Relaxed structures: R-3 MgTiO3(10-14) on F-43m ZnTe(110)

2 cells of MgTiO3(10-14) on 3 of ZnTe(110), with [20-2-1] along [1-1-2]; the film is strained by +4.5% and +0.4% in the plane and −1.3% along its normal. The learned potential PET-MAD placed the film on the substrate, for up to three pairs of terminations. DFT then relaxed up to 6 Å on each side of the interface, with the rest of the substrate held and the rest of the film rigid, and the same atoms of each slab alone.

The interface (28 Mg, 84 O, 27 Te, 28 Ti and 27 Zn atoms), relaxed in r2SCAN+rVV10:
194
Lattice="4.303 6.0853 0 -8.606 6.0853 0 0 0 50.4" pbc="T T F"
Te -2.155 4.4 6.541
Te 2.148 4.4 6.541
Te -2.155 10.485 6.541
Zn -4.308 5.62 7.269
Zn -0.005 5.62 7.269
Zn -4.308 11.705 7.269
Zn -2.153 3.059 8.802
Zn 2.15 3.059 8.802
Zn -2.153 9.144 8.802
Te -0.003 1.528 8.906
Te -4.306 7.613 8.906
Te -0.003 7.614 8.906
Te -2.151 4.547 11.01
Te 2.152 4.547 11.01
Te -2.151 10.633 11.01
Zn -4.302 6.075 11.053
Zn 0.001 6.075 11.053
Zn -4.302 12.16 11.053
Te 0 1.521 13.176
Zn -2.151 3.043 13.176
Zn 2.151 3.043 13.176
Te -4.303 7.607 13.176
Te 0 7.607 13.176
Zn -2.151 9.128 13.176
Zn 0 0 15.327
Te -6.454 4.564 15.327
Te -2.151 4.564 15.327
Te 2.151 4.564 15.327
Zn -4.303 6.085 15.327
Zn 0 6.085 15.327
Te 0 1.521 17.479
Zn -2.151 3.043 17.479
Zn 2.151 3.043 17.479
Te -4.303 7.607 17.479
Te 0 7.607 17.479
Zn -2.151 9.128 17.479
Zn -0.015 0.026 19.647
Te -2.123 4.651 19.563
Zn -4.357 6.067 19.639
Zn 0.071 6.11 19.646
Te -2.199 10.619 19.603
Te 2.168 4.545 19.653
Zn -2.215 8.833 21.519
Zn -2.051 3.217 21.732
Te 0.142 7.738 21.724
Te -0.016 1.543 21.811
Zn 2.115 3.076 21.84
Te -4.441 7.503 21.859
Te -1.999 4.873 23.74
Te -2.222 10.232 23.679
Zn -4.255 11.89 23.681
Zn -4.467 5.678 23.856
Zn 0.076 6.384 23.945
Te 2.032 4.608 24.015
O -7.899 6.25 25.51
O -3.589 3.182 25.604
O -4.932 5.844 25.96
O -0.023 6.692 26.005
O -1.025 2.546 26.218
O -4.374 9.593 26.317
Mg -0.766 4.567 26.428
Ti 1.47 7.817 26.541
Ti -2.965 10.639 26.454
Mg -5.062 7.698 26.665
Ti -4.121 4.413 26.802
Ti 0.123 1.248 26.854
Mg 2.426 4.336 26.919
Mg -1.722 7.373 26.967
O -1.583 9.459 27.111
O -2.458 5.367 27.19
O 2.717 6.335 27.179
O -6.858 8.394 27.173
O -7.594 5.654 27.935
O -3.31 2.594 28.037
O 0.57 4.551 28.023
O -3.647 7.591 28.089
O -4.511 4.924 28.791
O -0.204 1.828 28.869
O -1.094 6.922 28.866
O -5.433 9.926 28.877
Ti 1.37 2.786 29.133
Ti -2.912 5.86 29.139
Mg 3.506 5.869 29.151
Mg -0.78 8.965 29.17
Mg -6.37 5.575 29.537
Ti 0.099 5.573 29.516
Ti -4.21 8.634 29.548
Mg -2.026 2.529 29.583
O -1.732 4.566 29.845
O -6.032 7.589 29.829
O 1.647 6.553 29.874
O -2.652 9.617 29.867
O 0.842 3.898 30.556
O -3.458 6.941 30.576
O -3.863 2.757 30.791
O -8.175 5.786 30.788
O -1.287 2.08 31.508
O -5.59 5.122 31.508
O -0.359 6.138 31.513
O -4.662 9.181 31.513
Mg -0.975 4.101 31.823
Mg -5.278 7.144 31.823
Ti 1.195 7.138 31.829
Ti -3.108 10.181 31.829
Ti -0.097 0.779 32.214
Ti -4.4 3.821 32.214
Mg 2.075 3.816 32.22
Mg -2.228 6.858 32.22
O -2.844 4.819 32.53
O 2.389 5.837 32.534
O -7.146 7.862 32.53
O -1.914 8.879 32.534
O 0.679 8.216 33.268
O -3.624 11.259 33.268
O 0.256 4.03 33.448
O -4.047 7.073 33.448
O -0.523 1.342 34.186
O -4.826 4.385 34.186
O -1.451 6.411 34.182
O -5.755 9.454 34.182
Ti 1.031 2.342 34.502
Ti -3.272 5.384 34.502
Mg 3.164 5.39 34.496
Mg -1.139 8.433 34.496
Mg -2.393 2.062 34.893
Mg -6.696 5.104 34.893
Ti -0.262 5.11 34.888
Ti -4.565 8.153 34.888
O -2.079 4.083 35.207
O 1.295 6.108 35.203
O -6.381 7.125 35.207
O -3.008 9.151 35.203
O 0.514 3.42 35.942
O -3.789 6.462 35.942
O 0.092 8.362 36.122
O -4.211 11.405 36.122
O -1.616 1.615 36.855
O -5.919 4.658 36.855
O -0.688 5.674 36.859
O -4.991 8.716 36.859
Mg -1.304 3.636 37.17
Mg -5.607 6.679 37.17
Ti 0.867 6.673 37.175
Ti -3.436 9.716 37.175
Ti -0.426 0.314 37.561
Ti -4.729 3.356 37.561
Mg 1.746 3.351 37.567
Mg -2.557 6.394 37.567
O -3.172 4.354 37.877
O 2.06 5.372 37.88
O -7.475 7.397 37.877
O -2.243 8.414 37.88
O 0.35 7.751 38.615
O -3.953 10.794 38.615
O -0.059 3.559 38.812
O -4.362 6.602 38.812
O -0.874 0.88 39.517
O -5.177 3.922 39.517
O -1.789 5.931 39.569
O -6.092 8.973 39.569
Ti 0.692 1.85 39.842
Ti -3.611 4.893 39.842
Mg 2.839 4.913 39.835
Mg -1.464 7.956 39.835
Mg 1.564 7.611 40.237
Mg -2.739 10.653 40.237
Ti -0.567 4.641 40.261
Ti -4.87 7.684 40.261
O -2.414 3.58 40.492
O -6.717 6.623 40.492
O 0.993 5.594 40.563
O -3.31 8.637 40.563
O 0.152 2.904 41.307
O -4.151 5.946 41.307
O -0.193 7.889 41.409
O -4.496 10.932 41.409
O -0.997 5.079 42.261
O 2.356 7.175 42.323
O -5.3 8.122 42.261
O -1.947 10.217 42.323
Mg -1.782 3.115 42.373
Mg -6.085 6.158 42.373
Ti 0.652 6.142 42.631
Ti -3.651 9.185 42.631
Mg 1.539 2.817 42.763
Mg -2.763 5.86 42.763
Ti 3.691 5.757 42.914
Ti -0.612 8.8 42.914
O -3.498 3.877 43.195
O 1.728 4.798 43.239
O -7.801 6.919 43.195
O -2.575 7.841 43.239
O 0.007 7.29 43.877
O -4.296 10.333 43.877

The strained slab of R-3 MgTiO3(10-14) alone (28 Mg, 84 O and 28 Ti atoms), relaxed in r2SCAN+rVV10:
140
Lattice="4.303 6.0853 0 -8.606 6.0853 0 0 0 32" pbc="T T F"
O -3.527 3.198 6.821
O -7.829 6.24 6.821
O -0.953 2.644 7.457
O -5.256 5.687 7.457
O -0.021 6.61 7.506
O -4.324 9.652 7.506
Ti 1.389 7.772 7.78
Ti -2.914 10.813 7.78
Mg -0.764 4.616 7.927
Mg -5.067 7.658 7.927
Ti 0.116 1.296 8.066
Ti -4.186 4.34 8.067
Mg 2.567 4.326 8.315
Mg -1.735 7.368 8.315
O -2.526 5.397 8.435
O 2.73 6.351 8.38
O -6.829 8.44 8.436
O -1.573 9.394 8.38
O -3.331 2.591 9.29
O -7.634 5.634 9.29
O 0.625 4.539 9.38
O -3.678 7.582 9.381
O -0.218 1.843 10.124
O -4.52 4.886 10.123
O -1.113 6.906 10.203
O -5.415 9.949 10.203
Ti 1.35 2.795 10.425
Ti -2.952 5.839 10.426
Mg 3.52 5.911 10.465
Mg -0.783 8.953 10.465
Ti 0.09 5.584 10.848
Ti -4.213 8.628 10.848
Mg -2.054 2.526 10.858
Mg -6.356 5.569 10.858
O -1.738 4.551 11.118
O -6.041 7.593 11.117
O 1.652 6.56 11.172
O -2.651 9.603 11.172
O 0.836 3.881 11.872
O -3.467 6.923 11.872
O -3.863 2.741 12.091
O -8.166 5.784 12.091
O -1.284 2.069 12.81
O -5.587 5.112 12.81
O -0.356 6.128 12.815
O -4.659 9.17 12.815
Mg -0.972 4.09 13.125
Mg -5.274 7.133 13.125
Ti 1.199 7.127 13.131
Ti -3.104 10.17 13.131
Ti -0.094 0.768 13.516
Ti -4.397 3.81 13.516
Mg 2.078 3.805 13.522
Mg -2.225 6.847 13.522
O -2.84 4.808 13.832
O 2.392 5.826 13.836
O -7.143 7.851 13.832
O -1.911 8.868 13.836
O 0.682 8.205 14.571
O -3.621 11.248 14.571
O 0.26 4.019 14.751
O -4.043 7.062 14.751
O -0.52 1.331 15.488
O -4.823 4.374 15.488
O -1.448 6.4 15.484
O -5.751 9.443 15.484
Ti 1.034 2.331 15.804
Ti -3.268 5.373 15.804
Mg 3.167 5.379 15.799
Mg -1.136 8.422 15.799
Mg -2.389 2.051 16.196
Mg -6.692 5.094 16.196
Ti -0.258 5.099 16.19
Ti -4.561 8.142 16.19
O -2.075 4.072 16.509
O 1.299 6.097 16.506
O -6.378 7.114 16.509
O -3.004 9.14 16.506
O 0.518 3.409 17.244
O -3.785 6.451 17.244
O 0.095 8.351 17.424
O -4.207 11.394 17.424
O -1.612 1.604 18.157
O -5.915 4.647 18.157
O -0.684 5.663 18.162
O -4.987 8.705 18.162
Mg -1.3 3.626 18.472
Mg -5.603 6.668 18.472
Ti 0.87 6.662 18.477
Ti -3.433 9.705 18.477
Ti -0.423 0.303 18.863
Ti -4.726 3.346 18.863
Mg 1.749 3.34 18.869
Mg -2.554 6.383 18.869
O -3.169 4.343 19.179
O 2.064 5.361 19.182
O -7.472 7.386 19.179
O -2.239 8.403 19.182
O 0.354 7.74 19.917
O -3.949 10.783 19.917
O -0.056 3.548 20.114
O -4.359 6.591 20.114
O -0.87 0.869 20.82
O -5.173 3.911 20.82
O -1.786 5.92 20.872
O -6.089 8.962 20.872
Ti 0.695 1.84 21.144
Ti -3.608 4.882 21.144
Mg 2.842 4.903 21.137
Mg -1.46 7.945 21.137
Mg 1.568 7.6 21.539
Mg -2.735 10.642 21.539
Ti -0.564 4.63 21.563
Ti -4.867 7.673 21.563
O -2.411 3.569 21.794
O -6.714 6.612 21.794
O 0.996 5.583 21.865
O -3.307 8.626 21.865
O 0.155 2.893 22.609
O -4.148 5.935 22.609
O -0.19 7.879 22.711
O -4.493 10.921 22.711
O -0.994 5.068 23.563
O 2.359 7.164 23.625
O -5.297 8.111 23.563
O -1.944 10.206 23.625
Mg -1.779 3.104 23.675
Mg -6.082 6.147 23.675
Ti 0.656 6.131 23.933
Ti -3.647 9.174 23.933
Mg 1.543 2.806 24.066
Mg -2.76 5.849 24.066
Ti 3.695 5.746 24.217
Ti -0.608 8.789 24.217
O -3.494 3.866 24.497
O 1.731 4.787 24.542
O -7.797 6.909 24.497
O -2.572 7.83 24.542
O 0.01 7.279 25.179
O -4.293 10.322 25.179
